Relaxed surfaces of ZnNiSi2O6 (C2/c)

Miller indices refer to the conventional cell with roughly a = 9.4 Å, b = 8.8 Å, c = 5.0 Å, beta = 103.0°. A slab's termination, or an adsorbate's site, needn't be the most stable one. Unless it was free, the lattice is the bulk crystal's, which may come from another functional.

A (110) slab (4 Ni, 24 O, 8 Si and 4 Zn atoms), relaxed in r2SCAN+U:
40
Lattice="4.9988 0 0 1.0423 6.3855 0 0 0 26.3818" pbc="T T F"
O 0.845 1.011 6.99
O 5.466 3.739 7.622
Zn 1.269 5.702 7.595
Si 0.974 2.23 8
O 4.546 6.23 8.352
O 2.562 2.382 8.556
Ni 3.927 4.412 8.732
Si 3.471 1.174 9.257
O 2.192 5.189 9.295
O 5.025 1.806 9.367
O 4.961 4.371 10.604
O 2.878 0.889 10.719
Si 1.545 4.918 10.727
O 2.458 3.676 11.354
Ni 1.235 1.65 11.451
O 1.513 6.145 11.786
Si 4.026 3.83 11.895
O 4.624 2.417 12.308
Zn 3.738 0.585 12.535
O 4.021 5.004 13.016
O 2.02 1.38 13.366
Zn 2.303 5.799 13.846
O 1.417 3.967 14.074
Si 2.015 2.555 14.486
O 4.529 0.24 14.596
Ni 4.806 4.735 14.931
O 3.583 2.709 15.028
Si 4.496 1.467 15.654
O 3.163 5.495 15.663
O 1.08 2.013 15.777
O 1.016 4.579 17.014
O 3.849 1.196 17.087
Si 2.57 5.21 17.125
Ni 2.114 1.972 17.65
O 3.479 4.003 17.825
O 1.496 0.155 18.03
Si 5.067 4.155 18.382
Zn 4.772 0.682 18.786
O 0.575 2.646 18.76
O 5.197 5.373 19.392

A (010) slab (6 Ni, 36 O, 12 Si and 6 Zn atoms), relaxed in r2SCAN+U:
60
Lattice="4.9988 0 0 2.0846 9.2036 0 0 0 26.9915" pbc="T T F"
O 2.263 1.2 7.043
O 2.321 8.004 7.043
Ni 3.749 0 7.3
Si 1.493 1.884 8.242
Si 3.091 7.32 8.242
O 1.344 3.5 8.279
O 3.24 5.704 8.279
Zn 4.791 4.602 8.429
O 4.886 1.354 8.521
O 4.697 7.85 8.521
O 2.381 1.389 9.609
O 2.203 7.815 9.609
Si 3.97 1.824 9.864
O 3.976 3.451 9.936
Zn 2.292 4.602 9.892
O 5.607 5.753 9.936
Si 5.612 7.379 9.864
Ni 1.25 0 11.099
O 4.601 1.098 11.128
O 4.982 8.106 11.128
O 1.425 3.5 11.427
O 3.159 5.703 11.427
Ni 4.791 4.602 11.49
Zn 3.749 0 12.638
O 2.03 1.128 12.659
Si 2.028 2.754 12.696
Si 2.556 6.449 12.696
O 2.554 8.075 12.659
O 3.604 3.234 12.984
O 5.978 5.969 12.984
O 1.105 3.234 14.008
O 3.479 5.969 14.008
O 4.529 1.128 14.333
Si 4.527 2.754 14.295
Si 5.055 6.449 14.295
O 5.054 8.075 14.333
Zn 1.25 0 14.354
Ni 2.292 4.602 15.501
O 3.924 3.5 15.564
O 5.659 5.703 15.564
Ni 3.749 0 15.892
O 2.102 1.098 15.863
O 2.482 8.106 15.863
Si 1.471 1.824 17.127
O 1.477 3.451 17.056
Zn 4.791 4.602 17.1
O 3.107 5.753 17.056
Si 3.113 7.379 17.127
O 4.88 1.389 17.382
O 4.703 7.815 17.382
O 2.387 1.354 18.47
O 2.197 7.85 18.47
Zn 2.292 4.602 18.563
Si 3.992 1.884 18.749
O 3.843 3.5 18.713
O 5.74 5.704 18.713
Si 5.591 7.32 18.749
Ni 1.25 0 19.692
O 4.762 1.199 19.948
O 4.821 8.004 19.948

A (130) slab (8 Ni, 48 O, 16 Si and 8 Zn atoms), relaxed in r2SCAN+U:
80
Lattice="4.9988 0 0 -1.8719 14.4978 0 0 0 27.0516" pbc="T T F"
O 2.24 9.53 7.051
O 2.955 6.903 7.597
Ni 0.723 10.527 7.611
O -0.705 11.818 7.732
Si 2.94 8.449 7.978
O -0.44 8.877 8.405
Zn 2.279 5.688 8.832
Si -1.471 12.12 9.075
O 1.923 11.562 9.201
O 0.53 6.473 9.256
Si 0.488 8.058 9.544
O 2.068 8.608 9.461
O -1.59 13.665 9.596
O 1.541 3.947 9.672
Zn 3.728 0.15 10.063
O 2.213 1.295 10.209
O -0.58 11.262 10.247
Ni -0.058 5.038 10.405
O 3.208 5.962 10.594
Si 1.01 11.594 10.607
Si 2.157 2.84 10.671
O -0.113 8.42 10.983
O 3.74 3.238 11.111
Ni 3.255 9.472 11.226
O 1.013 13.136 11.172
Zn -0.668 14.216 11.457
O 1.636 10.539 11.617
O 4.555 0.82 11.881
Si 2.576 6.362 11.997
O 1.199 2.914 12.061
O 0.997 5.792 12.096
Si 4.621 2.399 12.273
O 2.535 7.917 12.426
O -1.549 12.741 12.594
Zn 0.801 9.007 12.686
Ni 1.804 13.752 13.002
O 3.498 5.504 13.102
O -0.918 10.099 13.055
O 2.031 0.297 13.348
Si 0.08 5.885 13.507
Si -0.911 11.639 13.544
O 4.009 2.73 13.703
O 0.669 12.02 13.949
Ni 2.364 3.772 14.049
O 0.087 7.425 13.996
Zn 3.367 8.517 14.365
O 0.717 4.783 14.457
O 1.632 9.607 14.625
Si 1.418 0.627 14.778
O 4.841 0.112 14.99
O 3.171 11.732 14.955
Si 1.591 11.162 15.054
O 1.484 2.207 15.17
O 2.531 6.986 15.434
Zn -0.163 3.308 15.594
Ni 0.913 8.052 15.825
O 3.154 4.388 15.879
O 0.428 14.286 15.94
O -0.718 9.104 16.068
Si 3.882 0.186 16.38
Si 3.157 5.93 16.444
O 0.96 11.562 16.457
Ni -0.773 12.487 16.646
O 3.827 1.732 16.842
O -0.252 6.262 16.804
Zn 2.311 2.876 16.988
O 2.626 13.577 17.379
O 0.759 3.859 17.455
Si 3.68 9.466 17.507
O 2.1 8.916 17.59
O 2.244 5.963 17.85
O -1.361 11.051 17.795
Si 0.64 5.404 17.976
Zn 1.888 11.836 18.219
O -0.391 8.648 18.646
Si 1.228 9.076 19.073
O -0.126 5.706 19.319
Ni 3.445 6.997 19.44
O 1.213 10.621 19.454
O 1.928 7.994 20
